Relaxed structures from a DFT study of MoO adsorbed on Si-terminated tetragonal MoSi2(112) precovered with 16.9 Si per nm²

They can include metastable forms and reference structures, such as a clean host or a free molecule. Learned potentials proposed many of the starting structures, and made any amorphous part.

A slab (Mo25OSi81), relaxed in rev-vdW-DF2 with the first 48 atoms held:
107
Lattice="12.8556 0 0 -3.222 9.6417 0 0 0 25" pbc="T T F"
Si 3.178 3.18 6
Si 9.606 3.18 6
Si -0.039 6.394 6
Si 6.389 6.394 6
Si 3.172 9.608 6
Si 9.6 9.608 6
Si 5.609 2.397 6.673
Si 12.036 2.397 6.673
Si 2.392 5.611 6.673
Si 8.82 5.611 6.673
Si -0.825 8.825 6.673
Si 5.603 8.825 6.673
Mo 1.581 1.583 7.321
Mo 8.009 1.583 7.321
Mo 4.793 4.797 7.321
Mo 11.22 4.797 7.321
Mo 1.576 8.011 7.321
Mo 8.004 8.011 7.321
Si 3.982 0.769 7.968
Si 10.41 0.769 7.968
Si 0.765 3.983 7.968
Si 7.193 3.983 7.968
Si 3.977 7.197 7.968
Si 10.404 7.197 7.968
Si 3.196 3.199 8.641
Si 9.624 3.199 8.641
Si -0.02 6.413 8.641
Si 6.407 6.413 8.641
Si 3.191 9.627 8.641
Si 9.619 9.627 8.641
Mo 5.597 2.385 9.289
Mo 12.024 2.385 9.289
Mo 2.38 5.599 9.289
Mo 8.808 5.599 9.289
Mo -0.836 8.813 9.289
Mo 5.591 8.813 9.289
Si 1.57 1.571 9.937
Si 7.997 1.571 9.937
Si 4.781 4.785 9.937
Si 11.209 4.785 9.937
Si 1.564 7.999 9.937
Si 7.992 7.999 9.937
Si 4 0.787 10.609
Si 10.428 0.787 10.609
Si 0.784 4.001 10.609
Si 7.212 4.001 10.609
Si 3.995 7.215 10.609
Si 10.423 7.215 10.609
Mo 3.173 3.195 11.28
Mo 9.6 3.177 11.28
Mo 6.397 6.427 11.304
Mo 3.172 9.609 11.268
Mo 9.617 9.631 11.262
Mo 0.01 6.389 11.362
Si 5.572 2.427 11.881
Si 12.03 2.411 11.888
Si 2.401 5.607 11.925
Si -0.813 8.787 11.895
Si 5.604 8.825 11.9
Si 8.829 5.572 11.988
Si 1.602 8.018 12.548
Si 8.027 8.055 12.468
Si 1.61 1.585 12.592
Si 7.994 1.595 12.585
Si 4.777 4.827 12.666
Si 11.172 4.786 12.74
Mo 4.024 0.786 13.229
Mo 10.421 0.853 13.19
Mo 7.134 3.993 13.191
Mo -2.397 7.237 13.171
Mo 0.812 3.917 13.3
Mo 4.057 7.267 13.303
Si 3.25 3.275 13.82
Si 6.59 6.438 13.83
Si 3.096 9.548 13.803
Si 9.483 9.576 13.808
Si 9.481 3.186 13.854
Si 0.108 6.336 13.987
Si -1.191 9.174 14.427
Si 6.106 2.144 14.555
Si 11.653 2.914 14.56
Si 2.586 5.578 14.604
Si 5.421 9.478 14.573
Si 8.664 7.311 14.947
Si 1.307 2.339 15.492
Si 6.165 4.596 15.479
Si 0.973 9.193 15.51
Si -1.69 6.514 15.562
Si 7.834 9.634 15.567
Si 3.091 8.071 15.726
Si 3.62 1.843 15.788
Si 5.145 6.715 15.828
Si 8.342 3.854 15.867
Si 0.509 4.474 15.955
Mo 1.024 6.83 16.394
Si 6.994 2.103 16.809
Si -1.009 8.448 16.755
Si 4.623 9.552 16.843
Si -0.296 1.176 16.948
Si 3.376 5.33 16.909
Si 11.541 3.337 16.971
Si 6.574 8.205 17.041
Si 4.885 3.338 17.073
Si 9.91 5.129 17.056
Si 8.886 7.328 17.401
O 2.25 6.05 17.877
Si -2.615 9.089 18.433

A slab (Mo25OSi81), relaxed in rev-vdW-DF2 with the first 48 atoms held:
107
Lattice="12.8556 0 0 -3.222 9.6417 0 0 0 25" pbc="T T F"
Si 3.178 3.18 6
Si 9.606 3.18 6
Si -0.039 6.394 6
Si 6.389 6.394 6
Si 3.172 9.608 6
Si 9.6 9.608 6
Si 5.609 2.397 6.673
Si 12.036 2.397 6.673
Si 2.392 5.611 6.673
Si 8.82 5.611 6.673
Si -0.825 8.825 6.673
Si 5.603 8.825 6.673
Mo 1.581 1.583 7.321
Mo 8.009 1.583 7.321
Mo 4.793 4.797 7.321
Mo 11.22 4.797 7.321
Mo 1.576 8.011 7.321
Mo 8.004 8.011 7.321
Si 3.982 0.769 7.968
Si 10.41 0.769 7.968
Si 0.765 3.983 7.968
Si 7.193 3.983 7.968
Si 3.977 7.197 7.968
Si 10.404 7.197 7.968
Si 3.196 3.199 8.641
Si 9.624 3.199 8.641
Si -0.02 6.413 8.641
Si 6.407 6.413 8.641
Si 3.191 9.627 8.641
Si 9.619 9.627 8.641
Mo 5.597 2.385 9.289
Mo 12.024 2.385 9.289
Mo 2.38 5.599 9.289
Mo 8.808 5.599 9.289
Mo -0.836 8.813 9.289
Mo 5.591 8.813 9.289
Si 1.57 1.571 9.937
Si 7.997 1.571 9.937
Si 4.781 4.785 9.937
Si 11.209 4.785 9.937
Si 1.564 7.999 9.937
Si 7.992 7.999 9.937
Si 4 0.787 10.609
Si 10.428 0.787 10.609
Si 0.784 4.001 10.609
Si 7.212 4.001 10.609
Si 3.995 7.215 10.609
Si 10.423 7.215 10.609
Mo -0.019 6.377 11.245
Mo 3.178 3.2 11.317
Mo 9.598 3.188 11.28
Mo 6.41 6.426 11.294
Mo 3.175 9.62 11.282
Mo 9.627 9.632 11.302
Si 5.573 2.424 11.896
Si 12.034 2.403 11.907
Si 2.378 5.604 11.925
Si -0.817 8.809 11.912
Si 5.596 8.823 11.924
Si 8.831 5.595 11.982
Si 1.581 7.993 12.417
Si 8.025 8.111 12.508
Si 1.604 1.589 12.636
Si 8.013 1.607 12.584
Si 4.779 4.85 12.632
Si 11.141 4.762 12.733
Mo 4.076 0.729 13.236
Mo 10.394 0.858 13.21
Mo 7.11 4 13.223
Mo -2.352 7.234 13.192
Mo 3.978 7.256 13.22
Mo 0.796 3.981 13.319
Si -0.011 6.4 13.77
Si 6.7 6.43 13.783
Si 3.214 9.586 13.791
Si 9.447 3.187 13.886
Si 3.193 3.262 13.868
Si -3.163 9.582 13.891
Si 11.649 2.868 14.544
Si 5.99 2.15 14.604
Si -0.897 9.15 14.621
Si 2.74 5.546 14.725
Si 5.418 9.437 14.681
Si 1.678 7.92 14.8
Si 8.72 7.356 14.946
Si 11.214 0.164 15.533
Si 5.993 4.675 15.482
Si 3.552 1.631 15.585
Si -1.761 6.448 15.632
Si 5.221 6.947 15.613
Si 1.412 2.688 15.693
Si 0.264 4.903 15.801
Si 8.182 3.888 15.87
Si 6.907 2.148 16.861
Si 4.724 3.188 16.919
Si 11.552 3.467 16.912
Mo 1.384 6.802 16.936
Si -1.085 8.405 16.905
Si 6.693 8.361 16.924
Si 7.911 0.036 17.005
Si -0.216 1.354 16.967
Si 2.53 4.543 17.02
Si 9.759 5.116 17.067
Si 3.558 7.632 17.12
Si 8.838 7.376 17.395
O 0.296 8.137 17.824
Si -2.733 9.163 18.407

A slab (Mo24Si81), relaxed in rev-vdW-DF2 with the first 48 atoms held:
105
Lattice="12.8556 0 0 -3.222 9.6417 0 0 0 25" pbc="T T F"
Si 3.178 3.18 6
Si 9.606 3.18 6
Si -0.039 6.394 6
Si 6.389 6.394 6
Si 3.172 9.608 6
Si 9.6 9.608 6
Si 5.609 2.397 6.673
Si 12.036 2.397 6.673
Si 2.392 5.611 6.673
Si 8.82 5.611 6.673
Si -0.825 8.825 6.673
Si 5.603 8.825 6.673
Mo 1.581 1.583 7.321
Mo 8.009 1.583 7.321
Mo 4.793 4.797 7.321
Mo 11.22 4.797 7.321
Mo 1.576 8.011 7.321
Mo 8.004 8.011 7.321
Si 3.982 0.769 7.968
Si 10.41 0.769 7.968
Si 0.765 3.983 7.968
Si 7.193 3.983 7.968
Si 3.977 7.197 7.968
Si 10.404 7.197 7.968
Si 3.196 3.199 8.641
Si 9.624 3.199 8.641
Si -0.02 6.413 8.641
Si 6.407 6.413 8.641
Si 3.191 9.627 8.641
Si 9.619 9.627 8.641
Mo 5.597 2.385 9.289
Mo 12.024 2.385 9.289
Mo 2.38 5.599 9.289
Mo 8.808 5.599 9.289
Mo -0.836 8.813 9.289
Mo 5.591 8.813 9.289
Si 1.57 1.571 9.937
Si 7.997 1.571 9.937
Si 4.781 4.785 9.937
Si 11.209 4.785 9.937
Si 1.564 7.999 9.937
Si 7.992 7.999 9.937
Si 4 0.787 10.609
Si 10.428 0.787 10.609
Si 0.784 4.001 10.609
Si 7.212 4.001 10.609
Si 3.995 7.215 10.609
Si 10.423 7.215 10.609
Mo 3.183 3.198 11.278
Mo 9.604 3.178 11.284
Mo -0.022 6.372 11.261
Mo 6.413 6.429 11.315
Mo 3.161 9.616 11.266
Mo 9.628 9.639 11.287
Si 5.585 2.416 11.877
Si 12.023 2.412 11.895
Si 2.372 5.617 11.921
Si -0.785 8.782 11.879
Si 5.587 8.818 11.915
Si 8.841 5.576 11.99
Si 1.628 1.593 12.52
Si 8.014 8.08 12.482
Si 7.988 1.578 12.6
Si 4.789 4.842 12.633
Si 11.179 4.798 12.726
Si 1.572 7.961 12.655
Mo 10.406 0.846 13.206
Mo 7.126 3.986 13.212
Mo -2.348 7.261 13.184
Mo 4.045 0.778 13.265
Mo 0.826 3.918 13.305
Mo 3.996 7.269 13.257
Si 3.259 3.196 13.786
Si 0.077 6.426 13.839
Si 6.731 6.41 13.838
Si 3.124 9.512 13.792
Si 9.498 9.575 13.838
Si 9.459 3.169 13.865
Si -1.068 9.111 14.441
Si 6.1 2.111 14.566
Si 11.641 2.997 14.568
Si 2.854 5.377 14.563
Si 5.414 9.391 14.593
Si 8.731 7.336 14.981
Si 1.194 1.975 15.157
Si 6.035 4.605 15.517
Si 11.06 0.05 15.592
Si -1.663 6.432 15.602
Si 5.27 6.851 15.649
Si 1.004 9.186 15.728
Si 3.553 1.84 15.817
Si 0.442 4.977 15.832
Si 8.23 3.82 15.88
Si 3.01 7.748 15.876
Si -1.025 8.425 16.735
Si 6.892 2.052 16.818
Si 4.481 9.475 16.811
Si -1.158 3.519 16.915
Si 2.531 5.603 16.907
Si -0.32 1.294 16.95
Si 9.829 5.11 17.049
Si 6.55 8.287 17.038
Si 4.83 3.364 17.187
Si 8.814 7.323 17.406
Si -2.644 9.135 18.331
